Relaxed surfaces of Gd4La2O9 (C2/m)

Miller indices refer to the conventional cell with roughly a = 14.3 Å, b = 3.6 Å, c = 9.0 Å, beta = 100.6°. A slab's termination, or an adsorbate's site, needn't be the most stable one. Unless it was free, the lattice is the bulk crystal's, which may come from another functional.

A (20-1) slab (8 Gd, 4 La and 18 O atoms), relaxed in r2SCAN:
30
Lattice="3.6198 0 0 -1.8099 10.4028 0 0 0 26.6493" pbc="T T F"
O 1.81 4.313 7.996
O 0 7.652 7.958
Gd 0 5.441 8.61
La 1.81 8.813 8.742
O 0 0.928 8.864
Gd 1.81 2.267 9.088
O 0 3.712 10.128
O 1.81 6.619 10.291
O 0 9.413 10.484
O 1.81 1.728 11.4
Gd 0 0.346 11.639
La 1.81 4.234 11.721
Gd 0 7.544 11.748
O 0 5.508 12.627
O 1.81 8.571 12.743
O 0 0.712 13.906
O 1.81 3.775 14.023
Gd 1.81 1.739 14.902
La 0 5.049 14.928
Gd 1.81 8.937 15.011
O 0 7.555 15.249
O 0 10.273 16.165
O 0 2.664 16.358
O 1.81 5.57 16.521
Gd 0 7.016 17.561
O 1.81 8.355 17.785
La 0 0.47 17.908
Gd 1.81 3.841 18.04
O 1.81 1.631 18.691
O 0 4.97 18.653

A (20-1) slab with OH added as an adsorbate (16 Gd, 1 H, 8 La and 37 O atoms, net moment 1 μB), relaxed in r2SCAN with the first 30 atoms held:
62
Lattice="7.2396 0 0 -1.8099 10.4028 0 0 0 26.6493" pbc="T T F"
O 1.81 4.313 6.746
O 5.43 4.313 6.746
O 0 7.652 6.708
O 3.62 7.652 6.708
Gd 0 5.441 7.36
Gd 3.62 5.441 7.36
La 1.81 8.813 7.492
La 5.43 8.813 7.492
O 0 0.928 7.614
O 3.62 0.928 7.614
Gd 1.81 2.267 7.838
Gd 5.43 2.267 7.838
O 0 3.712 8.878
O 3.62 3.712 8.878
O 1.81 6.619 9.041
O 5.43 6.619 9.041
O 0 9.413 9.234
O 3.62 9.413 9.234
O 1.81 1.728 10.15
O 5.43 1.728 10.15
Gd 0 0.346 10.389
Gd 3.62 0.346 10.389
La 1.81 4.234 10.471
La 5.43 4.234 10.471
Gd 0 7.544 10.498
Gd 3.62 7.544 10.498
O 0 5.508 11.377
O 3.62 5.508 11.377
O 1.81 8.571 11.493
O 5.43 8.571 11.493
O 3.624 0.751 12.615
O 0.009 0.717 12.659
O 1.806 3.799 12.804
O 5.418 3.813 12.802
Gd 1.813 1.722 13.608
Gd 5.438 1.729 13.609
La -0.005 5.096 13.695
La 3.615 5.091 13.692
Gd 1.824 8.933 13.745
Gd 5.418 8.881 13.81
O 0.04 7.537 14.005
O 3.584 7.507 14.007
O 0.138 10.303 14.91
O 3.527 10.296 14.874
O -0.001 2.578 15.108
O 3.649 2.763 15.161
O 5.432 5.57 15.285
O 1.747 5.533 15.421
O 5.438 8.532 16.108
Gd -0.026 7.093 16.432
Gd 3.785 6.983 16.512
La 0.037 0.478 16.608
La 3.678 0.326 16.703
Gd 2.016 3.653 16.749
Gd 5.469 3.736 16.686
O 1.877 8.301 16.716
O 0.179 4.873 17.26
O 5.458 1.598 17.433
O 3.707 4.783 17.447
O 1.876 1.537 17.48
O 5.545 6.96 18.091
H 5.508 6.261 18.75

A (20-1) slab with OH added as an adsorbate (16 Gd, 1 H, 8 La and 37 O atoms, net moment 0.7 μB), relaxed in r2SCAN with the first 30 atoms held:
62
Lattice="7.2396 0 0 -1.8099 10.4028 0 0 0 26.6493" pbc="T T F"
O 1.81 4.313 6.746
O 5.43 4.313 6.746
O 0 7.652 6.708
O 3.62 7.652 6.708
Gd 0 5.441 7.36
Gd 3.62 5.441 7.36
La 1.81 8.813 7.492
La 5.43 8.813 7.492
O 0 0.928 7.614
O 3.62 0.928 7.614
Gd 1.81 2.267 7.838
Gd 5.43 2.267 7.838
O 0 3.712 8.878
O 3.62 3.712 8.878
O 1.81 6.619 9.041
O 5.43 6.619 9.041
O 0 9.413 9.234
O 3.62 9.413 9.234
O 1.81 1.728 10.15
O 5.43 1.728 10.15
Gd 0 0.346 10.389
Gd 3.62 0.346 10.389
La 1.81 4.234 10.471
La 5.43 4.234 10.471
Gd 0 7.544 10.498
Gd 3.62 7.544 10.498
O 0 5.508 11.377
O 3.62 5.508 11.377
O 1.81 8.571 11.493
O 5.43 8.571 11.493
O 0.007 0.731 12.681
O 3.627 0.737 12.678
O 5.454 3.716 12.757
O 1.789 3.772 12.775
La 3.614 5.018 13.643
Gd 1.817 1.747 13.688
Gd 5.44 1.77 13.716
La 0.005 5.107 13.73
Gd 1.829 8.936 13.781
Gd 5.429 8.941 13.778
O 3.63 7.532 13.876
O 0.006 7.583 14.045
O 3.633 10.3 14.888
O 0 10.316 14.989
O 3.679 2.709 15.082
O -0.045 2.758 15.12
O 5.38 5.537 15.233
O 1.853 5.575 15.235
Gd 3.637 6.955 16.189
O 1.961 8.4 16.196
O 5.303 8.397 16.2
Gd 0.011 7.29 16.412
La 0.067 0.416 16.791
La 3.556 0.433 16.785
Gd 5.436 3.837 16.773
Gd 1.779 3.93 16.805
O 1.804 1.781 17.411
O 3.63 4.973 17.414
O -0.026 5.115 17.37
O 5.434 1.611 17.46
O 0.019 9.217 17.979
H -0.01 9.163 18.937

A (20-1) slab (16 Gd, 8 La and 36 O atoms), relaxed in r2SCAN with the first 30 atoms held:
60
Lattice="7.2396 0 0 -1.8099 10.4028 0 0 0 26.6493" pbc="T T F"
O 1.81 4.313 6.746
O 5.43 4.313 6.746
O 0 7.652 6.708
O 3.62 7.652 6.708
Gd 0 5.441 7.36
Gd 3.62 5.441 7.36
La 1.81 8.813 7.492
La 5.43 8.813 7.492
O 0 0.928 7.614
O 3.62 0.928 7.614
Gd 1.81 2.267 7.838
Gd 5.43 2.267 7.838
O 0 3.712 8.878
O 3.62 3.712 8.878
O 1.81 6.619 9.041
O 5.43 6.619 9.041
O 0 9.413 9.234
O 3.62 9.413 9.234
O 1.81 1.728 10.15
O 5.43 1.728 10.15
Gd 0 0.346 10.389
Gd 3.62 0.346 10.389
La 1.81 4.234 10.471
La 5.43 4.234 10.471
Gd 0 7.544 10.498
Gd 3.62 7.544 10.498
O 0 5.508 11.377
O 3.62 5.508 11.377
O 1.81 8.571 11.493
O 5.43 8.571 11.493
O 0.001 0.711 12.659
O 3.621 0.711 12.658
O 1.81 3.772 12.772
O 5.43 3.772 12.772
Gd 1.811 1.737 13.655
Gd 5.43 1.737 13.654
La 0 5.045 13.678
La 3.619 5.046 13.677
Gd 1.809 8.934 13.763
Gd 5.429 8.935 13.763
O -0.001 7.552 14.003
O 3.619 7.552 14.003
O 0 10.27 14.917
O 3.621 10.271 14.918
O -0.001 2.661 15.113
O 3.62 2.659 15.112
O 1.81 5.567 15.269
O 5.429 5.566 15.269
Gd -0.001 7.014 16.309
Gd 3.619 7.014 16.309
O 1.809 8.352 16.533
O 5.429 8.352 16.533
La -0.001 0.468 16.66
La 3.619 0.468 16.659
Gd 1.808 3.839 16.792
Gd 5.429 3.839 16.792
O 1.809 1.628 17.444
O 5.429 1.629 17.444
O -0.001 4.967 17.403
O 3.619 4.967 17.403

A (20-1) slab (16 Gd, 8 La and 36 O atoms), relaxed in HSE06+D4 with the first 30 atoms held:
60
Lattice="7.2396 0 0 -1.8099 10.4028 0 0 0 26.6493" pbc="T T F"
O 1.81 4.313 6.746
O 5.43 4.313 6.746
O 0 7.652 6.708
O 3.62 7.652 6.708
Gd 0 5.441 7.36
Gd 3.62 5.441 7.36
La 1.81 8.813 7.492
La 5.43 8.813 7.492
O 0 0.928 7.614
O 3.62 0.928 7.614
Gd 1.81 2.267 7.838
Gd 5.43 2.267 7.838
O 0 3.712 8.878
O 3.62 3.712 8.878
O 1.81 6.619 9.041
O 5.43 6.619 9.041
O 0 9.413 9.234
O 3.62 9.413 9.234
O 1.81 1.728 10.15
O 5.43 1.728 10.15
Gd 0 0.346 10.389
Gd 3.62 0.346 10.389
La 1.81 4.234 10.471
La 5.43 4.234 10.471
Gd 0 7.544 10.498
Gd 3.62 7.544 10.498
O 0 5.508 11.377
O 3.62 5.508 11.377
O 1.81 8.571 11.493
O 5.43 8.571 11.493
O 0 0.711 12.633
O 3.619 0.711 12.633
O 1.81 3.778 12.745
O 5.43 3.778 12.745
Gd 1.809 1.739 13.602
Gd 5.429 1.739 13.602
La 0.001 5.044 13.645
La 3.62 5.044 13.645
Gd 1.81 8.932 13.737
Gd 5.429 8.932 13.737
O 0 7.551 13.963
O 3.62 7.551 13.963
O -0.001 10.282 14.869
O 3.619 10.282 14.869
O 0 2.657 15.053
O 3.62 2.657 15.053
O 1.812 5.566 15.208
O 5.432 5.566 15.208
Gd -0.002 7.028 16.248
Gd 3.618 7.028 16.248
O 1.809 8.363 16.462
O 5.429 8.363 16.462
La 0 0.492 16.582
La 3.62 0.492 16.582
Gd 1.811 3.851 16.728
Gd 5.431 3.851 16.728
O 0.001 4.974 17.33
O 3.62 4.974 17.33
O 1.81 1.636 17.362
O 5.43 1.636 17.362

A (20-1) slab with OH added as an adsorbate (16 Gd, 1 H, 8 La and 37 O atoms, net moment 1 μB), relaxed in HSE06+D4 with the first 30 atoms held:
62
Lattice="7.2396 0 0 -1.8099 10.4028 0 0 0 26.6493" pbc="T T F"
O 1.81 4.313 6.746
O 5.43 4.313 6.746
O 0 7.652 6.708
O 3.62 7.652 6.708
Gd 0 5.441 7.36
Gd 3.62 5.441 7.36
La 1.81 8.813 7.492
La 5.43 8.813 7.492
O 0 0.928 7.614
O 3.62 0.928 7.614
Gd 1.81 2.267 7.838
Gd 5.43 2.267 7.838
O 0 3.712 8.878
O 3.62 3.712 8.878
O 1.81 6.619 9.041
O 5.43 6.619 9.041
O 0 9.413 9.234
O 3.62 9.413 9.234
O 1.81 1.728 10.15
O 5.43 1.728 10.15
Gd 0 0.346 10.389
Gd 3.62 0.346 10.389
La 1.81 4.234 10.471
La 5.43 4.234 10.471
Gd 0 7.544 10.498
Gd 3.62 7.544 10.498
O 0 5.508 11.377
O 3.62 5.508 11.377
O 1.81 8.571 11.493
O 5.43 8.571 11.493
O 0.012 0.719 12.631
O 3.622 0.755 12.589
O 1.809 3.8 12.78
O 5.414 3.816 12.775
Gd 1.811 1.718 13.56
Gd 5.439 1.727 13.557
La -0.008 5.091 13.665
La 3.614 5.087 13.663
Gd 1.827 8.924 13.727
Gd 5.415 8.874 13.778
O 0.038 7.534 13.972
O 3.587 7.494 13.977
O 3.527 10.297 14.816
O 0.147 10.31 14.861
O -0.01 2.562 15.051
O 3.667 2.769 15.117
O 5.434 5.569 15.225
O 1.697 5.497 15.384
O 5.441 8.55 16.057
Gd -0.02 7.121 16.366
La 0.044 0.492 16.534
Gd 3.804 6.991 16.456
La 3.688 0.328 16.634
Gd 5.472 3.726 16.602
O 1.887 8.313 16.627
Gd 2.054 3.639 16.697
O 0.217 4.891 17.182
O 1.883 1.518 17.405
O 5.464 1.595 17.357
O 3.731 4.782 17.374
O 5.551 6.976 18.024
H 5.507 6.281 18.681

A (20-1) slab with OH added as an adsorbate (16 Gd, 1 H, 8 La and 37 O atoms, net moment 1 μB), relaxed in HSE06+D4 with the first 30 atoms held:
62
Lattice="7.2396 0 0 -1.8099 10.4028 0 0 0 26.6493" pbc="T T F"
O 1.81 4.313 6.746
O 5.43 4.313 6.746
O 0 7.652 6.708
O 3.62 7.652 6.708
Gd 0 5.441 7.36
Gd 3.62 5.441 7.36
La 1.81 8.813 7.492
La 5.43 8.813 7.492
O 0 0.928 7.614
O 3.62 0.928 7.614
Gd 1.81 2.267 7.838
Gd 5.43 2.267 7.838
O 0 3.712 8.878
O 3.62 3.712 8.878
O 1.81 6.619 9.041
O 5.43 6.619 9.041
O 0 9.413 9.234
O 3.62 9.413 9.234
O 1.81 1.728 10.15
O 5.43 1.728 10.15
Gd 0 0.346 10.389
Gd 3.62 0.346 10.389
La 1.81 4.234 10.471
La 5.43 4.234 10.471
Gd 0 7.544 10.498
Gd 3.62 7.544 10.498
O 0 5.508 11.377
O 3.62 5.508 11.377
O 1.81 8.571 11.493
O 5.43 8.571 11.493
O -0.009 0.719 12.681
O 3.635 0.725 12.673
O 5.446 3.717 12.734
O 1.784 3.774 12.749
La 3.605 5.017 13.612
Gd 1.815 1.752 13.655
Gd 5.438 1.818 13.677
La 0.004 5.104 13.706
Gd 1.806 8.926 13.736
Gd 5.447 8.928 13.737
O 3.626 7.561 13.835
O 0.006 7.587 14.01
O 3.622 10.265 14.868
O 3.675 2.692 15.024
O -0.007 10.34 14.968
O -0.061 2.771 15.059
O 1.863 5.595 15.17
O 5.362 5.55 15.161
Gd 3.64 6.981 16.122
O 5.297 8.439 16.142
O 1.978 8.459 16.14
Gd 0.014 7.332 16.364
La 3.531 0.492 16.743
Gd 5.443 3.886 16.718
La 0.091 0.458 16.764
Gd 1.777 3.987 16.765
O -0.027 5.168 17.297
O 5.438 1.625 17.371
O 1.795 1.829 17.368
O 3.633 5.007 17.351
O 0.01 9.267 17.933
H 0.027 9.189 18.887
